Relaxed structures from a DFT study of CH3C(CH2)N adsorbed on Al-terminated θ-CuAl2(001)

They can include metastable forms and reference structures, such as a clean host or a free molecule. Learned potentials proposed many of the starting structures, and made any amorphous part.

A slab (Al64C3Cu24H5N), relaxed in rev-vdW-DF2 with the first 48 atoms held:
97
Lattice="12.0884 0 0 0 12.0884 0 0 0 25" pbc="T T F"
Al 3.979 0.957 6
Al 10.023 0.957 6
Al 0.957 2.065 6
Al 7.001 2.065 6
Al 5.088 3.979 6
Al 11.132 3.979 6
Al 2.065 5.088 6
Al 8.11 5.088 6
Al 3.979 7.001 6
Al 10.023 7.001 6
Al 0.957 8.11 6
Al 7.001 8.11 6
Al 5.088 10.023 6
Al 11.132 10.023 6
Al 2.065 11.132 6
Al 8.11 11.132 6
Cu 0 0 7.218
Cu 6.044 0 7.218
Cu 3.022 3.022 7.218
Cu 9.066 3.022 7.218
Cu 0 6.044 7.218
Cu 6.044 6.044 7.218
Cu 3.022 9.066 7.218
Cu 9.066 9.066 7.218
Al 2.065 0.957 8.435
Al 8.11 0.957 8.435
Al 5.088 2.065 8.435
Al 11.132 2.065 8.435
Al 0.957 3.979 8.435
Al 7.001 3.979 8.435
Al 3.979 5.088 8.435
Al 10.023 5.088 8.435
Al 2.065 7.001 8.435
Al 8.11 7.001 8.435
Al 5.088 8.11 8.435
Al 11.132 8.11 8.435
Al 0.957 10.023 8.435
Al 7.001 10.023 8.435
Al 3.979 11.132 8.435
Al 10.023 11.132 8.435
Cu 0 0 9.653
Cu 6.044 0 9.653
Cu 3.022 3.022 9.653
Cu 9.066 3.022 9.653
Cu 0 6.044 9.653
Cu 6.044 6.044 9.653
Cu 3.022 9.066 9.653
Cu 9.066 9.066 9.653
Al 3.965 0.947 10.816
Al 9.993 0.961 10.809
Al 0.939 2.089 10.809
Al 6.979 2.084 10.807
Al 5.085 3.981 10.826
Al 11.143 3.981 10.816
Al 2.083 5.109 10.82
Al 8.121 5.109 10.825
Al 3.961 6.992 10.818
Al 10.02 6.997 10.786
Al 6.985 8.124 10.819
Al 5.078 9.996 10.826
Al 11.153 9.99 10.837
Al 2.082 11.146 10.774
Al 8.106 11.143 10.825
Al 0.968 8.086 10.919
Cu 12.043 0.045 12.104
Cu 3.029 3.012 12.113
Cu 9.059 3.053 12.118
Cu 6.053 6.048 12.119
Cu 0.025 6.052 12.118
Cu 9.07 9.093 12.137
Cu 6.026 12.074 12.122
Cu 2.965 9.032 12.165
Al 0.901 10.143 13.047
Al 2.069 0.937 13.094
Al 8.067 1.001 13.131
Al 5.116 2.084 13.1
Al 11.138 2.133 13.105
Al 0.945 3.942 13.09
Al 6.958 3.947 13.096
Al 3.941 5.134 13.082
Al 10.011 5.137 13.103
Al 8.138 6.994 13.106
Al 5.055 8.092 13.139
Al 6.917 9.954 13.089
Al 3.916 11.157 13.081
Al 9.913 11.252 13.064
Al 11.022 8.025 13.157
Al 2.067 6.928 13.373
N 0.044 9.03 14.332
H 0.345 6.452 15.189
C 0.927 8.528 15.219
C 1.175 7.143 15.373
H 1.881 10.465 15.521
C 1.783 9.483 16.011
H 1.848 6.835 16.178
H 2.784 9.073 16.205
H 1.294 9.653 16.985

A slab (Al64C3Cu24H5N), relaxed in rev-vdW-DF2 with the first 48 atoms held:
97
Lattice="12.0884 0 0 0 12.0884 0 0 0 25" pbc="T T F"
Al 3.979 0.957 6
Al 10.023 0.957 6
Al 0.957 2.065 6
Al 7.001 2.065 6
Al 5.088 3.979 6
Al 11.132 3.979 6
Al 2.065 5.088 6
Al 8.11 5.088 6
Al 3.979 7.001 6
Al 10.023 7.001 6
Al 0.957 8.11 6
Al 7.001 8.11 6
Al 5.088 10.023 6
Al 11.132 10.023 6
Al 2.065 11.132 6
Al 8.11 11.132 6
Cu 0 0 7.218
Cu 6.044 0 7.218
Cu 3.022 3.022 7.218
Cu 9.066 3.022 7.218
Cu 0 6.044 7.218
Cu 6.044 6.044 7.218
Cu 3.022 9.066 7.218
Cu 9.066 9.066 7.218
Al 2.065 0.957 8.435
Al 8.11 0.957 8.435
Al 5.088 2.065 8.435
Al 11.132 2.065 8.435
Al 0.957 3.979 8.435
Al 7.001 3.979 8.435
Al 3.979 5.088 8.435
Al 10.023 5.088 8.435
Al 2.065 7.001 8.435
Al 8.11 7.001 8.435
Al 5.088 8.11 8.435
Al 11.132 8.11 8.435
Al 0.957 10.023 8.435
Al 7.001 10.023 8.435
Al 3.979 11.132 8.435
Al 10.023 11.132 8.435
Cu 0 0 9.653
Cu 6.044 0 9.653
Cu 3.022 3.022 9.653
Cu 9.066 3.022 9.653
Cu 0 6.044 9.653
Cu 6.044 6.044 9.653
Cu 3.022 9.066 9.653
Cu 9.066 9.066 9.653
Al 10.007 0.961 10.826
Al 0.968 2.051 10.824
Al 7.007 2.096 10.791
Al 5.12 3.986 10.793
Al 11.151 3.957 10.768
Al 2.093 5.095 10.8
Al 3.974 6.989 10.806
Al 10.018 6.99 10.83
Al 0.927 8.108 10.779
Al 6.989 8.118 10.793
Al 5.074 10.032 10.806
Al 11.113 10.002 10.794
Al 8.113 11.155 10.818
Al 3.978 0.96 10.858
Al 8.109 5.099 10.916
Al 2.051 11.127 10.872
Cu 6.028 0.047 12.133
Cu 3.07 3.016 12.137
Cu 9.064 3.074 12.146
Cu 0.022 6.028 12.073
Cu 6.085 6.065 12.122
Cu 2.935 9.068 12.147
Cu 9.041 9.069 12.121
Cu 12.079 12.027 12.16
Al 2.094 0.922 13.13
Al 8.088 1.01 13.146
Al 11.182 2.077 13.103
Al 5.345 2.319 13.054
Al 0.967 3.945 13.091
Al 4.02 5.098 13.129
Al 2.111 6.924 13.092
Al 5.032 8.157 13.103
Al 0.589 9.673 13.073
Al 6.924 10.032 13.094
Al 3.945 11.149 13.126
Al 9.929 11.204 13.093
Al 10.217 4.935 13.215
Al 7.844 7.297 13.376
Al 10.79 7.721 13.432
Al 7.192 4.208 13.543
N 9.686 6.385 14.246
C 8.498 6.446 15.092
C 7.833 5.088 15.272
H 8.526 4.397 15.803
H 6.938 5.196 15.911
H 9.111 8.256 16.14
C 8.682 7.263 16.355
H 7.723 7.41 16.872
H 9.37 6.739 17.047

A slab (Al64C3Cu24H5N), relaxed in rev-vdW-DF2 with the first 48 atoms held:
97
Lattice="12.0884 0 0 0 12.0884 0 0 0 25" pbc="T T F"
Al 3.979 0.957 6
Al 10.023 0.957 6
Al 0.957 2.065 6
Al 7.001 2.065 6
Al 5.088 3.979 6
Al 11.132 3.979 6
Al 2.065 5.088 6
Al 8.11 5.088 6
Al 3.979 7.001 6
Al 10.023 7.001 6
Al 0.957 8.11 6
Al 7.001 8.11 6
Al 5.088 10.023 6
Al 11.132 10.023 6
Al 2.065 11.132 6
Al 8.11 11.132 6
Cu 0 0 7.218
Cu 6.044 0 7.218
Cu 3.022 3.022 7.218
Cu 9.066 3.022 7.218
Cu 0 6.044 7.218
Cu 6.044 6.044 7.218
Cu 3.022 9.066 7.218
Cu 9.066 9.066 7.218
Al 2.065 0.957 8.435
Al 8.11 0.957 8.435
Al 5.088 2.065 8.435
Al 11.132 2.065 8.435
Al 0.957 3.979 8.435
Al 7.001 3.979 8.435
Al 3.979 5.088 8.435
Al 10.023 5.088 8.435
Al 2.065 7.001 8.435
Al 8.11 7.001 8.435
Al 5.088 8.11 8.435
Al 11.132 8.11 8.435
Al 0.957 10.023 8.435
Al 7.001 10.023 8.435
Al 3.979 11.132 8.435
Al 10.023 11.132 8.435
Cu 0 0 9.653
Cu 6.044 0 9.653
Cu 3.022 3.022 9.653
Cu 9.066 3.022 9.653
Cu 0 6.044 9.653
Cu 6.044 6.044 9.653
Cu 3.022 9.066 9.653
Cu 9.066 9.066 9.653
Al 3.951 0.919 10.765
Al 10.011 0.951 10.829
Al 0.929 2.086 10.809
Al 6.971 2.089 10.839
Al 5.082 3.981 10.834
Al 11.132 3.981 10.831
Al 2.085 5.089 10.789
Al 8.15 5.118 10.767
Al 3.977 6.981 10.788
Al 10.042 7.003 10.829
Al 6.982 8.136 10.809
Al 5.086 10.021 10.83
Al 11.151 10.005 10.807
Al 2.065 11.115 10.829
Al 8.116 11.143 10.826
Al 0.969 8.098 10.873
Cu 0.005 0.008 12.119
Cu 3.002 3.016 12.078
Cu 6.05 6.062 12.078
Cu 9.06 9.062 12.117
Cu 6.046 0.021 12.153
Cu 9.04 3.019 12.16
Cu 0.058 6.054 12.159
Cu 3.014 9.008 12.16
Al 2.096 0.932 13.092
Al 8.191 0.869 13.101
Al 4.972 1.99 13.102
Al 11.173 2.11 13.109
Al 0.956 3.953 13.122
Al 7.028 4.051 13.068
Al 10.016 5.13 13.118
Al 2.366 6.702 13.079
Al 8.136 6.968 13.089
Al 5.117 8.109 13.121
Al 11.153 8.147 13.12
Al 0.92 10.002 13.119
Al 6.962 9.982 13.111
Al 3.936 11.138 13.113
Al 10.04 11.115 13.127
Al 4.27 4.792 13.362
N 5.575 3.451 14.222
C 5.77 3.311 15.629
H 5.376 1.215 15.736
H 7.071 5.004 15.947
H 5.353 5.351 16.19
C 5.636 2.135 16.267
C 6.13 4.582 16.346
H 5.788 2.062 17.343
H 6.251 4.42 17.424

A slab (Al64C3Cu24H5N), relaxed in rev-vdW-DF2 with the first 48 atoms held:
97
Lattice="12.0884 0 0 0 12.0884 0 0 0 25" pbc="T T F"
Al 3.979 0.957 6
Al 10.023 0.957 6
Al 0.957 2.065 6
Al 7.001 2.065 6
Al 5.088 3.979 6
Al 11.132 3.979 6
Al 2.065 5.088 6
Al 8.11 5.088 6
Al 3.979 7.001 6
Al 10.023 7.001 6
Al 0.957 8.11 6
Al 7.001 8.11 6
Al 5.088 10.023 6
Al 11.132 10.023 6
Al 2.065 11.132 6
Al 8.11 11.132 6
Cu 0 0 7.218
Cu 6.044 0 7.218
Cu 3.022 3.022 7.218
Cu 9.066 3.022 7.218
Cu 0 6.044 7.218
Cu 6.044 6.044 7.218
Cu 3.022 9.066 7.218
Cu 9.066 9.066 7.218
Al 2.065 0.957 8.435
Al 8.11 0.957 8.435
Al 5.088 2.065 8.435
Al 11.132 2.065 8.435
Al 0.957 3.979 8.435
Al 7.001 3.979 8.435
Al 3.979 5.088 8.435
Al 10.023 5.088 8.435
Al 2.065 7.001 8.435
Al 8.11 7.001 8.435
Al 5.088 8.11 8.435
Al 11.132 8.11 8.435
Al 0.957 10.023 8.435
Al 7.001 10.023 8.435
Al 3.979 11.132 8.435
Al 10.023 11.132 8.435
Cu 0 0 9.653
Cu 6.044 0 9.653
Cu 3.022 3.022 9.653
Cu 9.066 3.022 9.653
Cu 0 6.044 9.653
Cu 6.044 6.044 9.653
Cu 3.022 9.066 9.653
Cu 9.066 9.066 9.653
Al 3.977 0.952 10.774
Al 10.015 0.969 10.824
Al 0.912 2.09 10.774
Al 6.964 2.112 10.843
Al 11.126 3.985 10.812
Al 2.096 5.094 10.774
Al 8.103 5.074 10.811
Al 4.002 6.976 10.792
Al 10.021 6.988 10.8
Al 6.972 8.131 10.786
Al 5.092 10.031 10.827
Al 11.162 10.002 10.803
Al 2.077 11.128 10.821
Al 8.114 11.165 10.81
Al 5.075 3.968 10.852
Al 0.979 8.109 10.882
Cu 2.963 2.999 12.043
Cu 0.103 6.079 12.146
Cu 9.079 9.107 12.085
Cu 12.079 12.084 12.102
Cu 6.019 0.085 12.177
Cu 9.025 3.072 12.188
Cu 6.067 5.974 12.157
Cu 3.029 8.999 12.171
Al 8.216 0.884 13.041
Al 1.986 0.943 13.094
Al 11.169 2.095 13.109
Al 0.948 3.963 13.114
Al 10.129 5.213 13.091
Al 2.453 6.644 13.076
Al 8.162 7.123 13.073
Al 5.167 8.134 13.099
Al 11.15 8.157 13.112
Al 0.924 9.999 13.122
Al 6.994 10.033 13.102
Al 3.897 11.133 13.099
Al 10.044 11.127 13.131
Al 4.602 1.743 13.365
Al 4.282 4.641 13.425
Al 7.573 4.556 13.553
N 5.021 3.185 14.528
C 6.069 3.222 15.337
H 6.194 1.058 15.518
C 6.849 4.422 15.514
H 6.27 5.357 15.539
C 6.545 1.971 16.024
H 7.641 1.944 16.115
H 7.624 4.386 16.286
H 6.133 1.964 17.048

A slab (Al64C3Cu24H5N), relaxed in rev-vdW-DF2 with the first 48 atoms held:
97
Lattice="12.0884 0 0 0 12.0884 0 0 0 25" pbc="T T F"
Al 3.979 0.957 6
Al 10.023 0.957 6
Al 0.957 2.065 6
Al 7.001 2.065 6
Al 5.088 3.979 6
Al 11.132 3.979 6
Al 2.065 5.088 6
Al 8.11 5.088 6
Al 3.979 7.001 6
Al 10.023 7.001 6
Al 0.957 8.11 6
Al 7.001 8.11 6
Al 5.088 10.023 6
Al 11.132 10.023 6
Al 2.065 11.132 6
Al 8.11 11.132 6
Cu 0 0 7.218
Cu 6.044 0 7.218
Cu 3.022 3.022 7.218
Cu 9.066 3.022 7.218
Cu 0 6.044 7.218
Cu 6.044 6.044 7.218
Cu 3.022 9.066 7.218
Cu 9.066 9.066 7.218
Al 2.065 0.957 8.435
Al 8.11 0.957 8.435
Al 5.088 2.065 8.435
Al 11.132 2.065 8.435
Al 0.957 3.979 8.435
Al 7.001 3.979 8.435
Al 3.979 5.088 8.435
Al 10.023 5.088 8.435
Al 2.065 7.001 8.435
Al 8.11 7.001 8.435
Al 5.088 8.11 8.435
Al 11.132 8.11 8.435
Al 0.957 10.023 8.435
Al 7.001 10.023 8.435
Al 3.979 11.132 8.435
Al 10.023 11.132 8.435
Cu 0 0 9.653
Cu 6.044 0 9.653
Cu 3.022 3.022 9.653
Cu 9.066 3.022 9.653
Cu 0 6.044 9.653
Cu 6.044 6.044 9.653
Cu 3.022 9.066 9.653
Cu 9.066 9.066 9.653
Al 3.939 0.928 10.767
Al 10.004 0.954 10.786
Al 0.958 2.063 10.832
Al 7.006 2.064 10.834
Al 5.117 3.953 10.842
Al 11.16 3.957 10.809
Al 2.073 5.096 10.822
Al 8.135 5.124 10.767
Al 3.97 6.995 10.822
Al 10.021 7.018 10.829
Al 0.936 8.13 10.803
Al 7.002 8.11 10.831
Al 5.108 9.998 10.811
Al 2.046 11.132 10.828
Al 8.111 11.15 10.786
Al 11.118 10.036 10.874
Cu 9.088 3.028 12.076
Cu 12.079 6.035 12.117
Cu 3.031 9.076 12.117
Cu 6.038 12.073 12.08
Cu 3.05 3.027 12.16
Cu 6.039 6.017 12.158
Cu 9.074 9.121 12.161
Cu 12.031 12.079 12.16
Al 2.074 0.917 13.12
Al 5.061 1.994 13.077
Al 11.13 2.089 13.122
Al 0.915 3.935 13.108
Al 7.122 4.051 13.118
Al 9.992 5.111 13.093
Al 3.867 5.201 13.066
Al 2.024 7.043 13.14
Al 8.148 6.991 13.118
Al 11.169 8.13 13.118
Al 5.131 8.153 13.107
Al 0.937 9.986 13.118
Al 6.976 10.028 13.124
Al 3.955 11.169 13.094
Al 9.722 11.43 13.075
Al 7.826 1.251 13.356
N 6.541 2.562 14.23
C 6.36 2.634 15.646
H 4.521 3.762 15.71
H 5.986 4.75 15.857
H 7.498 0.886 16.096
C 5.535 3.785 16.149
C 6.898 1.72 16.473
H 5.439 3.763 17.242
H 6.751 1.783 17.55
